Relaxed structures: I-43d Sc4C3(110) on F-43m AlAs(110)

2 cells of Sc4C3(110) on 3 of AlAs(110), with [001] along [1-1-2]; the film is strained by −3.5% and −3.5% in the plane and +2.3% along its normal. The learned potential PET-MAD placed the film on the substrate, for up to three pairs of terminations. DFT then relaxed up to 6 Å on each side of the interface, with the rest of the substrate held and the rest of the film rigid, and the same atoms of each slab alone.

The interface (27 Al, 27 As, 54 C and 72 Sc atoms), relaxed in r2SCAN+rVV10:
180
Lattice="4.0073 5.6672 0 -8.0146 5.6672 0 0 0 53.76" pbc="T T F"
As -2.008 4.08 6.542
As 2 4.08 6.542
As -2.008 9.747 6.542
Al -4.011 5.238 7.221
Al -0.003 5.238 7.221
Al -4.011 10.905 7.221
Al -2.003 2.849 8.664
Al 2.004 2.848 8.664
Al -2.003 8.516 8.664
As -0.001 1.425 8.777
As -4.008 7.093 8.777
As -0.001 7.093 8.777
As -2.003 4.222 10.741
As 2.005 4.222 10.741
As -2.003 9.889 10.741
Al -4.006 5.652 10.78
Al 0.001 5.652 10.78
Al -4.006 11.32 10.78
As 0 1.417 12.763
Al -2.004 2.834 12.763
Al 2.004 2.834 12.763
As -4.007 7.084 12.763
As 0 7.084 12.763
Al -2.004 8.501 12.763
Al 0 0 14.767
As -6.011 4.25 14.767
As -2.004 4.25 14.767
As 2.004 4.25 14.767
Al -4.007 5.667 14.767
Al 0 5.667 14.767
As 0 1.417 16.77
Al -2.004 2.834 16.77
Al 2.004 2.834 16.77
As -4.007 7.084 16.77
As 0 7.084 16.77
Al -2.004 8.501 16.77
As -6.011 4.284 18.702
As -1.978 4.332 18.67
Al -4.014 5.682 18.75
As 1.982 4.222 18.825
Al 0.046 5.695 18.792
Al 3.975 5.682 18.873
Al -1.943 2.905 20.594
Al -1.948 8.485 20.626
As -4.01 7.148 20.682
Al 1.965 2.828 20.864
As 0.145 7.038 20.871
As -0.096 1.334 21.033
As -5.975 4.352 22.442
As -1.949 4.514 22.417
Al -3.997 5.691 22.651
Al 2.08 6.111 22.919
As 2.056 3.743 23.131
Sc -0.03 8.089 23.384
Sc -6.276 6.764 23.788
Sc -0.662 3.102 24.273
Sc -3.165 8.672 24.292
Al -2.065 5.859 24.485
C -4.125 6.519 24.495
C 1.672 7.184 24.475
C -1.318 7.61 25.179
C 0.696 1.841 25.519
C -1.477 4.475 25.876
C -3.535 9.989 26.041
Sc -3.165 3.091 26.131
Sc -5.378 8.753 26.126
Sc 2.894 6.123 26.186
Sc -0.109 6.075 26.475
Sc -6.22 5.981 26.686
Sc -3.328 6.143 26.725
Sc -2.097 8.659 27.101
Sc -0.17 3.025 27.233
C 1.547 4.486 27.357
C -4.394 4.381 27.482
C -2.331 1.98 27.822
C -4.431 7.627 27.894
C -1.419 6.564 28.378
C -7.37 6.52 28.541
Sc -4.163 10.145 28.636
Sc -2.132 4.483 28.719
Sc -0.116 8.211 29.149
Sc 0.852 5.398 29.23
Sc -6.143 8.225 29.228
Sc -5.171 5.368 29.301
Sc -1.113 1.593 29.684
Sc -3.123 7.302 29.682
C -0.418 3.695 29.943
C -2.421 9.362 29.943
C -3.392 4.789 30.511
C 2.619 4.789 30.511
C -5.412 7.235 31.076
C 0.599 7.235 31.076
Sc -7.143 5.867 31.303
Sc -1.132 5.867 31.303
Sc -2.253 3.317 31.794
Sc 0.753 3.316 31.827
Sc -4.256 8.984 31.794
Sc -1.25 8.983 31.827
Sc -4.139 5.869 32.317
Sc 1.872 5.869 32.317
C -0.402 1.566 32.542
C -2.406 7.233 32.542
C -6.393 4.795 33.109
C -0.382 4.795 33.109
C -3.417 3.693 33.681
C 2.594 3.693 33.681
Sc -6.136 7.275 33.909
Sc -0.125 7.275 33.909
Sc -1.154 2.533 34.431
Sc -2.154 5.366 34.394
Sc -3.158 8.2 34.431
Sc -4.157 11.034 34.394
Sc -5.132 4.441 34.919
Sc 0.879 4.441 34.919
C -4.425 6.529 35.149
C 1.586 6.529 35.149
C 0.615 1.956 35.717
C -1.389 7.623 35.717
C -1.405 4.401 36.282
C -3.409 10.069 36.282
Sc -3.136 3.033 36.508
Sc -5.14 8.7 36.508
Sc -3.254 6.15 37.033
Sc 2.757 6.15 37.033
Sc -6.26 6.151 36.999
Sc -0.249 6.151 36.999
Sc -0.132 3.035 37.522
Sc -2.136 8.702 37.522
C -4.409 4.4 37.747
C 1.602 4.4 37.747
C -2.386 1.961 38.315
C -4.39 7.628 38.315
C 0.59 0.86 38.886
C -1.414 6.527 38.886
Sc -2.128 4.441 39.114
Sc -4.132 10.109 39.114
Sc -5.161 5.367 39.636
Sc 0.85 5.367 39.636
Sc -6.161 8.2 39.6
Sc -0.15 8.2 39.6
Sc -1.125 1.607 40.124
Sc -3.129 7.274 40.124
C -0.418 3.695 40.354
C -2.421 9.362 40.354
C -3.392 4.789 40.922
C 2.619 4.789 40.922
C -5.412 7.235 41.487
C 0.599 7.235 41.487
Sc -7.143 5.867 41.714
Sc -1.132 5.867 41.714
Sc -2.257 3.319 42.13
Sc -4.261 8.986 42.13
Sc 0.77 3.338 42.237
Sc -1.233 9.005 42.237
Sc -4.113 5.827 42.729
Sc 1.898 5.827 42.729
C -0.444 1.602 42.859
C -2.447 7.269 42.859
C -6.344 4.825 43.54
C -0.333 4.825 43.54
C -3.386 3.735 43.99
C 2.625 3.735 43.99
Sc -6.061 7.282 44.314
Sc -0.05 7.282 44.314
Sc -1.206 2.626 44.618
Sc -3.21 8.293 44.618
Sc -2.194 5.408 45.062
Sc 3.817 5.408 45.062
Sc -5.043 4.327 45.403
Sc 0.968 4.327 45.403
C -4.386 6.54 45.75
C 1.625 6.54 45.75
C 0.547 1.921 45.97
C -1.457 7.588 45.97
C -0.972 4.426 46.633
C -2.976 10.094 46.633
Sc -6.155 6.352 47.175
Sc -0.144 6.352 47.175
Sc -1.055 2.402 47.272
Sc -3.059 8.069 47.272

The strained slab of I-43d Sc4C3(110) alone (54 C and 72 Sc atoms), relaxed in r2SCAN+rVV10:
126
Lattice="4.0073 5.6672 0 -8.0146 5.6672 0 0 0 38.4" pbc="T T F"
Sc -6.413 6.212 7.624
Sc -0.402 6.212 7.624
Sc -0.97 2.721 7.712
Sc -2.974 8.388 7.711
C -4.511 6.968 8.247
C 1.5 6.968 8.247
C 0.648 1.912 8.9
C -1.355 7.58 8.9
C -1.36 4.451 9.072
C -3.364 10.118 9.072
Sc -3.27 3.111 9.47
Sc -5.273 8.778 9.47
Sc -3.158 6.143 9.824
Sc 2.853 6.143 9.825
Sc -6.084 6.151 10.264
Sc -0.073 6.151 10.264
Sc -0.149 3.137 10.564
Sc -2.153 8.804 10.564
C -4.373 4.465 10.909
C 1.638 4.465 10.909
C -2.37 2.033 11.311
C -4.374 7.7 11.311
C -7.371 6.518 11.989
C -1.36 6.518 11.989
Sc -2.178 4.479 12.195
Sc -4.181 10.147 12.195
Sc -6.141 8.235 12.651
Sc -0.13 8.235 12.651
Sc -5.147 5.373 12.791
Sc 0.864 5.374 12.791
Sc -1.124 1.641 13.122
Sc -3.128 7.308 13.122
C -0.412 3.703 13.435
C -2.415 9.37 13.435
C -3.386 4.797 14.003
C 2.624 4.797 14.003
C -5.406 7.242 14.568
C 0.605 7.242 14.568
Sc -7.137 5.874 14.795
Sc -1.126 5.874 14.795
Sc -2.247 3.325 15.285
Sc 0.759 3.324 15.319
Sc -4.25 8.992 15.285
Sc -1.244 8.991 15.319
Sc -4.133 5.876 15.809
Sc 1.877 5.876 15.809
C -0.396 1.574 16.033
C -2.4 7.241 16.033
C -6.387 4.802 16.601
C -0.376 4.802 16.601
C -3.411 3.701 17.173
C 2.6 3.701 17.173
Sc -6.13 7.283 17.401
Sc -0.119 7.283 17.401
Sc -1.148 2.541 17.922
Sc -2.148 5.374 17.886
Sc -3.152 8.208 17.922
Sc -4.152 11.041 17.886
Sc -5.126 4.449 18.411
Sc 0.885 4.449 18.411
C -4.419 6.536 18.641
C 1.592 6.536 18.641
C 0.621 1.963 19.209
C -1.383 7.63 19.209
C -1.399 4.409 19.773
C -3.403 10.076 19.773
Sc -3.13 3.041 20
Sc -5.134 8.708 20
Sc -6.254 6.158 20.491
Sc -3.248 6.157 20.524
Sc -0.243 6.158 20.491
Sc 2.763 6.157 20.524
Sc -0.126 3.043 21.014
Sc -2.13 8.71 21.014
C -4.403 4.407 21.239
C 1.608 4.407 21.239
C -2.38 1.968 21.806
C -4.384 7.636 21.806
C 0.596 0.867 22.378
C -1.408 6.535 22.378
Sc -2.122 4.449 22.606
Sc -4.126 10.116 22.606
Sc -5.155 5.374 23.128
Sc 0.856 5.374 23.128
Sc -6.155 8.208 23.092
Sc -0.144 8.208 23.092
Sc -1.119 1.615 23.616
Sc -3.123 7.282 23.616
C -0.412 3.703 23.846
C -2.415 9.37 23.846
C -3.386 4.797 24.414
C 2.624 4.797 24.414
C -5.406 7.242 24.979
C 0.605 7.242 24.979
Sc -7.137 5.874 25.206
Sc -1.126 5.874 25.206
Sc -2.252 3.327 25.622
Sc -4.255 8.994 25.622
Sc 0.776 3.345 25.729
Sc -1.227 9.013 25.729
Sc -4.107 5.835 26.221
Sc 1.904 5.835 26.221
C -0.438 1.609 26.351
C -2.442 7.277 26.351
C -6.338 4.832 27.032
C -0.327 4.832 27.032
C -3.381 3.743 27.482
C 2.631 3.743 27.482
Sc -6.055 7.29 27.806
Sc -0.044 7.29 27.806
Sc -1.2 2.634 28.11
Sc -3.204 8.301 28.11
Sc -2.188 5.415 28.554
Sc 3.823 5.415 28.554
Sc -5.037 4.335 28.894
Sc 0.974 4.335 28.894
C -4.38 6.547 29.242
C 1.631 6.547 29.242
C 0.553 1.928 29.462
C -1.451 7.596 29.462
C -0.966 4.434 30.125
C -2.97 10.101 30.125
Sc -6.149 6.36 30.667
Sc -0.138 6.36 30.667
Sc -1.049 2.41 30.764
Sc -3.053 8.077 30.764

The interface (27 Al, 27 As, 54 C and 72 Sc atoms), relaxed in r2SCAN+rVV10:
180
Lattice="4.0073 5.6672 0 -8.0146 5.6672 0 0 0 53.76" pbc="T T F"
As -2.008 4.08 6.692
As 2 4.08 6.692
As -2.008 9.747 6.692
Al -4.011 5.238 7.372
Al -0.003 5.238 7.372
Al -4.011 10.905 7.372
Al -2.003 2.849 8.814
Al 2.004 2.848 8.814
Al -2.003 8.516 8.814
As -0.001 1.425 8.928
As -4.008 7.093 8.928
As -0.001 7.093 8.928
As -2.003 4.222 10.891
As 2.005 4.222 10.891
Al -4.006 5.652 10.931
Al 0.001 5.652 10.931
As -2.003 9.889 10.891
Al -4.006 11.32 10.931
As 0 1.417 12.914
Al -2.004 2.834 12.914
Al 2.004 2.834 12.914
As -4.007 7.084 12.914
As 0 7.084 12.914
Al -2.004 8.501 12.914
Al 0 0 14.917
As -6.011 4.25 14.917
As -2.004 4.25 14.917
As 2.004 4.25 14.917
Al -4.007 5.667 14.917
Al 0 5.667 14.917
As 0 1.417 16.921
Al -2.004 2.834 16.921
Al 2.004 2.834 16.921
As -4.007 7.084 16.921
As 0 7.084 16.921
Al -2.004 8.501 16.921
As 2.021 4.332 18.798
Al 0.023 0.039 18.932
As -2.04 4.274 18.914
As -2.022 9.908 18.892
Al -4.042 5.673 18.966
Al -0.018 5.683 19.008
Al -5.902 8.557 20.714
As 0.039 1.586 20.848
Al -2.044 8.425 20.832
Al -2.089 2.817 20.859
As -4.029 6.957 21.104
As -0.051 6.982 21.154
As 2.255 4.52 22.439
As -5.978 4.406 22.595
Al -7.708 5.947 22.915
As -2.106 3.835 23.071
Sc -3.978 8.443 23.473
Al -0.852 5.947 23.559
Al -3.667 5.705 23.717
Sc 1.843 6.805 23.947
Sc 0.811 3.32 24.24
C -2.249 7.063 24.346
Sc -0.717 8.929 24.547
C -0.059 1.109 24.664
C 0.452 5.394 25.049
C -4.839 5.435 25.286
C -5.073 8.744 25.543
Sc -1.545 4.316 25.938
Sc -3.397 10.173 25.917
C -3.074 2.793 26.037
Sc -6.171 6.977 26.232
Sc -3.301 7.087 26.327
Sc -1.18 1.414 26.588
Sc -0.355 6.861 26.575
Sc 1.6 4.457 26.858
Sc -4.346 4.427 27.133
C -0.093 3.134 27.262
C -2.178 8.786 27.26
C 3.814 5.446 27.744
C -2.169 5.515 27.708
C -5.153 6.596 28.298
C 0.878 6.516 28.381
Sc -4.412 8.669 28.549
Sc -2.43 2.938 28.584
Sc -6.42 4.913 29.023
Sc -0.396 4.859 29.041
Sc 0.67 2.069 29.062
Sc -1.416 7.74 29.098
Sc -3.422 5.845 29.553
Sc 2.595 5.809 29.576
C -4.125 3.736 29.801
C 1.886 3.736 29.801
C -1.15 2.642 30.369
C -3.154 8.309 30.369
C -7.145 5.864 30.933
C -1.134 5.864 30.933
Sc -5.414 7.232 31.16
Sc 0.597 7.232 31.16
Sc -5.296 4.115 31.684
Sc -2.29 4.114 31.651
Sc 0.715 4.115 31.684
Sc -4.294 9.781 31.651
Sc -0.403 1.563 32.174
Sc -2.407 7.23 32.174
C -4.141 5.865 32.399
C 1.87 5.865 32.399
C 1.851 2.637 32.966
C -0.153 8.304 32.966
C -1.125 3.738 33.538
C -3.129 9.405 33.538
Sc -6.422 5.823 33.766
Sc -0.411 5.823 33.766
Sc -2.389 2.065 34.252
Sc -3.389 4.898 34.288
Sc 2.622 4.898 34.288
Sc -4.393 7.732 34.252
Sc 0.59 2.99 34.776
Sc -1.414 8.658 34.776
C -0.118 0.903 35.006
C -2.122 6.57 35.006
C -5.158 5.476 35.574
C 0.853 5.476 35.574
C -3.138 3.03 36.139
C -5.142 8.697 36.139
Sc -1.407 4.398 36.366
Sc -3.411 10.065 36.366
Sc -1.289 1.282 36.89
Sc -6.297 6.948 36.856
Sc -3.292 6.949 36.89
Sc -0.286 6.948 36.856
Sc -4.411 4.396 37.379
Sc 1.6 4.396 37.379
C -0.134 3.031 37.604
C -2.137 8.699 37.604
C -2.157 5.471 38.172
C 3.854 5.471 38.172
C -5.133 6.572 38.744
C 0.878 6.572 38.744
Sc -2.414 2.99 38.971
Sc -4.418 8.657 38.971
Sc 0.618 2.065 39.493
Sc -6.396 4.899 39.457
Sc -0.385 4.899 39.457
Sc -1.385 7.732 39.493
Sc -3.418 5.824 39.981
Sc 2.593 5.824 39.981
C -4.125 3.736 40.212
C 1.886 3.736 40.212
C -1.15 2.642 40.78
C -3.154 8.309 40.78
C -7.145 5.864 41.344
C -1.134 5.864 41.344
Sc -5.414 7.232 41.571
Sc 0.597 7.232 41.571
Sc -2.29 4.148 42.03
Sc -4.294 9.815 42.03
Sc -5.298 4.117 42.13
Sc 0.713 4.117 42.13
Sc -0.4 1.587 42.546
Sc -2.404 7.254 42.546
C -4.138 5.871 42.847
C 1.873 5.871 42.847
C 1.756 2.567 43.471
C -0.248 8.235 43.471
C -1.033 3.695 43.745
C -3.037 9.363 43.745
Sc -6.468 5.82 44.208
Sc -0.457 5.82 44.208
Sc -2.346 2.135 44.547
Sc -4.349 7.802 44.547
Sc -3.429 4.82 44.8
Sc 2.582 4.82 44.8
Sc 0.396 2.967 45.326
Sc -1.608 8.634 45.326
C -0.32 0.832 45.649
C -2.324 6.499 45.649
C -5.285 5.287 45.985
C 0.726 5.287 45.985
C -2.333 3.176 46.498
C -4.337 8.844 46.498
Sc -1.271 5.022 46.94
Sc -3.275 10.689 46.94
Sc -4.03 6.832 47.113
Sc 1.98 6.832 47.113

The strained slab of I-43d Sc4C3(110) alone (54 C and 72 Sc atoms), relaxed in r2SCAN+rVV10:
126
Lattice="4.0073 5.6672 0 -8.0146 5.6672 0 0 0 38.4" pbc="T T F"
Sc -4.291 7.016 7.64
Sc 1.72 7.016 7.64
Sc 1.154 3.378 7.719
Sc -0.85 9.045 7.719
C -0.345 1.926 8.288
C -2.349 7.593 8.288
C -5.3 5.277 8.732
C 0.711 5.277 8.732
C -3.204 2.804 9.056
C -5.207 8.471 9.056
Sc -1.337 4.079 9.366
Sc -3.341 9.747 9.366
Sc -6.46 6.873 9.918
Sc -0.449 6.873 9.918
Sc -1.335 1.298 10.235
Sc -3.339 6.965 10.235
Sc -4.406 4.3 10.505
Sc 1.605 4.3 10.505
C -0.251 3.05 11.045
C -2.254 8.717 11.045
C -2.224 5.334 11.235
C -4.228 11.001 11.235
C -5.161 6.577 11.869
C 0.85 6.577 11.869
Sc -2.406 2.995 12.241
Sc -4.41 8.662 12.241
Sc -6.412 4.885 12.61
Sc -0.401 4.885 12.61
Sc 0.625 2.059 12.75
Sc -1.379 7.726 12.75
Sc -3.446 5.794 13.128
Sc 2.565 5.794 13.128
C -4.152 3.731 13.439
C 1.86 3.731 13.439
C -1.177 2.637 14.007
C -3.18 8.304 14.007
C -7.171 5.858 14.571
C -1.161 5.858 14.571
Sc -5.44 7.227 14.798
Sc 0.571 7.227 14.798
Sc -5.322 4.11 15.322
Sc -2.316 4.109 15.289
Sc 0.689 4.11 15.322
Sc -4.32 9.776 15.289
Sc -0.43 1.558 15.812
Sc -2.433 7.225 15.812
C -4.167 5.86 16.037
C 1.844 5.86 16.037
C 1.824 2.632 16.604
C -0.179 8.299 16.604
C -1.152 3.733 17.176
C -3.155 9.4 17.176
Sc -6.448 5.818 17.404
Sc -0.437 5.818 17.404
Sc -2.415 2.06 17.89
Sc -3.415 4.893 17.925
Sc 2.596 4.893 17.925
Sc -4.419 7.727 17.89
Sc 0.563 2.985 18.414
Sc -1.44 8.652 18.414
C -0.144 0.898 18.644
C -2.148 6.565 18.644
C -5.184 5.471 19.212
C 0.827 5.471 19.212
C -3.164 3.025 19.777
C -5.168 8.692 19.777
Sc -1.433 4.393 20.004
Sc -3.437 10.06 20.004
Sc -1.315 1.276 20.528
Sc -6.324 6.943 20.494
Sc -3.319 6.944 20.528
Sc -0.313 6.943 20.494
Sc -4.437 4.391 21.017
Sc 1.574 4.391 21.017
C -0.16 3.026 21.242
C -2.163 8.694 21.242
C -2.183 5.465 21.809
C 3.828 5.465 21.809
C -5.159 6.566 22.381
C 0.852 6.566 22.381
Sc -2.441 2.985 22.609
Sc -4.444 8.652 22.609
Sc 0.592 2.06 23.131
Sc -6.423 4.893 23.095
Sc -0.412 4.893 23.095
Sc -1.412 7.727 23.131
Sc -3.444 5.819 23.619
Sc 2.567 5.819 23.619
C -4.152 3.731 23.849
C 1.86 3.731 23.849
C -1.177 2.637 24.418
C -3.18 8.304 24.418
C -7.171 5.858 24.982
C -1.161 5.858 24.982
Sc -5.44 7.227 25.209
Sc 0.571 7.227 25.209
Sc -2.316 4.143 25.668
Sc -4.32 9.81 25.668
Sc -5.324 4.112 25.767
Sc 0.687 4.112 25.767
Sc -0.427 1.582 26.183
Sc -2.43 7.249 26.183
C -4.165 5.865 26.485
C 1.846 5.865 26.485
C 1.73 2.562 27.109
C -0.274 8.23 27.109
C -1.059 3.69 27.383
C -3.063 9.357 27.383
Sc -6.494 5.815 27.845
Sc -0.483 5.815 27.845
Sc -2.372 2.13 28.185
Sc -4.376 7.797 28.185
Sc -3.455 4.815 28.438
Sc 2.556 4.815 28.438
Sc 0.37 2.962 28.963
Sc -1.634 8.629 28.963
C -0.346 0.827 29.287
C -2.35 6.494 29.287
C -5.312 5.282 29.623
C 0.699 5.282 29.623
C -2.36 3.171 30.136
C -4.363 8.838 30.136
Sc -1.297 5.017 30.578
Sc -3.301 10.684 30.578
Sc -4.057 6.827 30.751
Sc 1.954 6.827 30.751
